Relaxed point defects in CuInTi2 (P4/mmm)

Each is one defect in a periodic cell, named by the atoms that it adds and removes. Nearby atoms may have rearranged, and its site needn't be the most stable one. Unless it was free, the lattice is the bulk crystal's, which may come from another functional.

One Ti vacancy (Cu24In24Ti47, net moment 0.8 μB), relaxed in r2SCAN+rVV10:
95
Lattice="-8.637 0 -15.9731 0 5.758 15.9731 0 0 -31.9462" pbc="T T T"
In -8.627 0.007 -43.991
Cu -8.628 0.006 -39.941
Cu -5.766 0.006 -39.941
Ti -7.197 1.439 -38.202
Ti -7.197 1.439 -33.679
Ti -4.323 1.439 -33.675
Cu -5.758 0.025 -31.932
Cu -2.885 0.011 -31.942
Cu -5.758 2.854 -31.932
Ti -7.197 1.439 -30.191
Ti -4.29 1.439 -30.183
Ti -1.426 1.439 -30.24
Ti -7.197 4.323 -30.245
In -5.754 2.884 -27.951
In -2.869 2.882 -27.948
Ti -7.197 1.439 -25.7
Ti -4.314 1.439 -25.692
Ti -1.421 1.439 -25.722
Ti -7.197 4.333 -25.724
Ti -4.319 4.317 -25.685
Cu -2.872 0.01 -23.96
Cu -8.625 2.882 -23.962
Cu -5.77 2.882 -23.962
Cu -2.872 2.869 -23.96
Ti -7.197 1.439 -22.219
Ti -4.322 1.439 -22.225
Ti -1.437 1.439 -22.224
Ti -7.197 4.319 -22.222
Ti -4.317 4.318 -22.229
Ti -1.441 4.319 -22.229
In -5.758 0 -19.954
In -5.758 2.879 -19.954
In -2.879 2.882 -19.957
In -0.002 2.881 -19.961
In -5.756 5.756 -19.961
In -2.879 5.755 -19.957
Ti -7.197 1.439 -17.674
Ti -4.309 1.439 -17.699
Ti -1.435 1.439 -17.702
Ti -7.197 4.337 -17.695
Ti -4.327 4.313 -17.669
Ti -1.431 4.324 -17.669
Cu -8.608 0.024 -15.968
Cu -5.787 0.024 -15.968
Cu -2.873 0.011 -15.969
Cu 0 0.025 -15.959
Cu -8.608 2.855 -15.968
Cu -5.787 2.855 -15.968
Cu -2.873 2.868 -15.969
Cu 0 2.854 -15.959
Ti -4.332 1.439 -14.267
Ti -7.197 4.314 -14.272
Ti -1.468 1.439 -14.21
Ti -4.31 4.329 -14.239
Ti -1.448 4.308 -14.239
In -5.768 0.007 -12.044
In -8.627 2.872 -12.044
In -5.768 2.872 -12.044
In -2.889 2.882 -11.975
In -0.004 2.884 -11.978
In -5.754 5.753 -11.978
In -2.869 5.755 -11.975
Ti -7.197 1.439 -9.761
Ti -7.197 4.304 -9.751
Ti -4.337 1.439 -9.749
Ti -1.444 1.439 -9.718
Ti -4.319 4.32 -9.712
Ti -1.439 4.317 -9.712
Cu -2.886 0.01 -7.987
Cu -8.628 2.873 -7.995
Cu -5.766 2.873 -7.995
Cu -2.886 2.869 -7.987
Cu -8.625 5.755 -7.989
Cu -5.77 5.755 -7.989
Ti -4.321 1.439 -6.251
Ti -1.436 1.439 -6.252
Ti -4.317 4.319 -6.256
Ti -1.441 4.318 -6.256
Ti -7.197 4.318 -6.249
In 0 0 -3.981
In -5.756 2.881 -3.988
In -2.879 2.882 -3.983
In 0 2.879 -3.981
In -2.879 5.755 -3.983
In -0.002 5.756 -3.988
Ti -1.449 1.439 -1.726
Ti -7.197 4.3 -1.722
Ti -4.327 4.324 -1.696
Ti -1.431 4.313 -1.696
Cu -2.885 2.868 0.004
Ti -4.31 4.308 1.734
Ti -1.448 4.329 1.734
In -2.889 5.755 3.999
In -0.004 5.753 3.995
Ti -1.439 4.32 6.261

One Cu vacancy (Cu23In24Ti48, net moment 0.6 μB), relaxed in r2SCAN+rVV10:
95
Lattice="-8.637 0 -15.9731 0 5.758 15.9731 0 0 -31.9462" pbc="T T T"
Cu -5.768 0 -39.935
Ti -7.198 1.446 -38.194
In -5.751 0 -35.951
In -2.861 0 -35.91
Ti -7.182 1.424 -33.69
Ti -4.316 1.44 -33.702
Cu -5.724 0 -31.946
Cu -3.02 0 -31.946
Cu -5.708 2.831 -31.946
Ti -1.432 1.436 -30.346
Ti -7.205 4.321 -30.346
Ti -7.182 1.424 -30.202
Ti -4.316 1.44 -30.191
In -2.861 0 -27.982
In 0 0 -28.041
In -5.764 2.886 -27.962
In -2.872 2.872 -27.962
In -5.751 0 -27.942
Ti -7.198 1.446 -25.698
Ti -4.311 1.44 -25.694
Ti -1.432 1.435 -25.711
Ti -7.205 4.323 -25.711
Ti -4.326 4.318 -25.694
Cu -5.768 0 -23.957
Cu -2.869 0 -23.962
Cu 0 0 -23.965
Cu -5.766 2.879 -23.96
Cu -2.871 2.879 -23.96
Ti -7.205 1.435 -22.208
Ti -4.326 1.44 -22.226
Ti -1.439 1.446 -22.221
Ti -7.198 4.312 -22.221
Ti -4.311 4.318 -22.226
Ti -1.432 4.323 -22.208
In -2.886 0 -19.978
In 0 0 -19.97
In -5.764 2.872 -19.957
In -2.872 2.886 -19.957
In -5.776 0 -19.937
In 0 2.89 -19.927
Ti -4.321 1.44 -17.729
Ti -1.455 1.424 -17.717
Ti -7.182 4.334 -17.717
Ti -4.316 4.318 -17.729
Ti -7.205 1.436 -17.573
Ti -1.432 4.321 -17.573
Cu -5.617 0 -15.973
Cu -2.913 0 -15.973
Cu 0 0 -15.973
Cu 0 2.704 -15.973
Cu -2.929 2.831 -15.973
Cu -5.708 2.927 -15.973
Ti -7.205 1.436 -14.373
Ti -1.432 4.321 -14.373
Ti -4.321 1.44 -14.217
Ti -1.455 1.424 -14.229
Ti -7.182 4.334 -14.229
Ti -4.316 4.318 -14.217
In -5.776 0 -12.009
In -2.886 0 -11.969
In 0 0 -11.976
In -5.764 2.872 -11.989
In -2.872 2.886 -11.989
In 0 2.89 -12.019
Ti -7.205 1.435 -9.738
Ti -4.326 1.44 -9.721
Ti -1.439 1.446 -9.725
Ti -7.198 4.312 -9.725
Ti -4.311 4.318 -9.721
Ti -1.432 4.323 -9.738
Cu -2.869 0 -7.984
Cu 0 0 -7.981
Cu -5.766 2.879 -7.987
Cu -2.871 2.879 -7.987
Cu 0 2.879 -7.987
Ti -4.311 1.44 -6.253
Ti -4.326 4.318 -6.253
Ti -1.432 1.435 -6.235
Ti -7.205 4.323 -6.235
Ti -1.439 4.312 -6.248
In -5.764 2.886 -3.984
In -2.872 2.872 -3.984
In 0 2.868 -3.954
In 0 0 -3.905
Ti -4.321 4.318 -1.756
Ti -1.455 4.334 -1.744
Ti -1.432 1.436 -1.6
Ti -7.205 4.321 -1.6
Cu -2.929 2.927 0
Cu 0 3.054 0
Ti -1.455 4.334 1.744
Ti -4.321 4.318 1.756
In 0 2.868 3.954
Ti -1.439 4.312 6.248
Cu 0 2.879 7.987

One In vacancy (Cu24In23Ti48), relaxed in r2SCAN+rVV10:
95
Lattice="-8.637 0 -15.9731 0 5.758 15.9731 0 0 -31.9462" pbc="T T T"
Cu -5.754 0 -39.934
Ti -7.2 1.439 -38.21
In -5.758 0 -35.942
In -2.879 0 -35.937
Ti -7.198 1.437 -33.678
Ti -4.317 1.439 -33.678
Cu -5.756 0 -31.94
Cu -2.883 0 -31.945
Cu 0 0 -31.878
Cu -5.752 2.868 -31.943
Ti -7.2 1.438 -30.195
Ti -4.312 1.438 -30.203
Ti -1.446 1.45 -30.208
Ti -7.19 4.308 -30.208
In -5.699 0 -27.953
In -2.706 0 -27.953
In -5.76 2.878 -27.953
In -2.877 2.88 -27.953
Ti -7.2 1.438 -25.71
Ti -4.312 1.438 -25.702
Ti -1.446 1.45 -25.698
Ti -7.191 4.308 -25.698
Ti -4.325 4.32 -25.702
Cu -5.756 0 -23.966
Cu -2.883 0 -23.961
Cu 0 0 -24.027
Cu -5.752 2.868 -23.963
Cu -2.885 2.89 -23.963
Ti -7.198 1.437 -22.228
Ti -4.317 1.439 -22.228
Ti -1.437 1.439 -22.237
Ti -7.2 4.319 -22.237
Ti -4.32 4.319 -22.228
Ti -1.439 4.321 -22.228
In -5.758 0 -19.964
In -2.879 0 -19.969
In 0 0 -19.975
In -5.759 2.879 -19.966
In -2.878 2.879 -19.966
In 0 2.879 -19.966
Ti -7.2 1.439 -17.696
Ti -4.32 1.439 -17.705
Ti -1.439 1.437 -17.705
Ti -7.198 4.321 -17.705
Ti -4.317 4.319 -17.705
Ti -1.437 4.319 -17.696
Cu -5.754 0 -15.972
Cu -2.881 0 -15.967
Cu 0 0 -15.97
Cu -5.752 2.89 -15.97
Cu -2.885 2.868 -15.97
Cu 0 2.866 -15.971
Ti -4.325 1.438 -14.23
Ti -1.437 1.438 -14.222
Ti -7.19 1.45 -14.235
Ti -7.2 4.32 -14.222
Ti -4.312 4.32 -14.23
Ti -1.446 4.308 -14.235
In -5.931 0 -11.98
In -2.938 0 -11.979
In 0 0 -11.979
In -5.76 2.88 -11.98
In -2.877 2.878 -11.98
In 0 3.022 -11.98
Ti -7.191 1.45 -9.725
Ti -4.325 1.438 -9.729
Ti -1.437 1.438 -9.737
Ti -7.2 4.32 -9.737
Ti -4.312 4.32 -9.729
Ti -1.446 4.308 -9.725
Cu -2.881 0 -7.993
Cu 0 0 -7.99
Cu -5.752 2.89 -7.99
Cu -2.885 2.868 -7.99
Cu 0 2.866 -7.989
Ti -4.32 1.439 -6.255
Ti -1.439 1.437 -6.255
Ti -7.198 4.321 -6.255
Ti -4.317 4.319 -6.255
Ti -1.437 4.319 -6.264
In 0 0 -3.984
In -5.759 2.879 -3.993
In -2.878 2.879 -3.993
In 0 2.879 -3.993
Ti -1.437 1.439 -1.723
Ti -7.2 4.319 -1.723
Ti -4.32 4.319 -1.732
Ti -1.439 4.321 -1.732
Cu -2.885 2.89 0.003
Cu 0 2.892 0.002
Ti -4.325 4.32 1.743
Ti -1.437 4.32 1.751
In 0 2.736 3.994
Ti -1.437 4.32 6.236
Cu 0 2.892 7.984
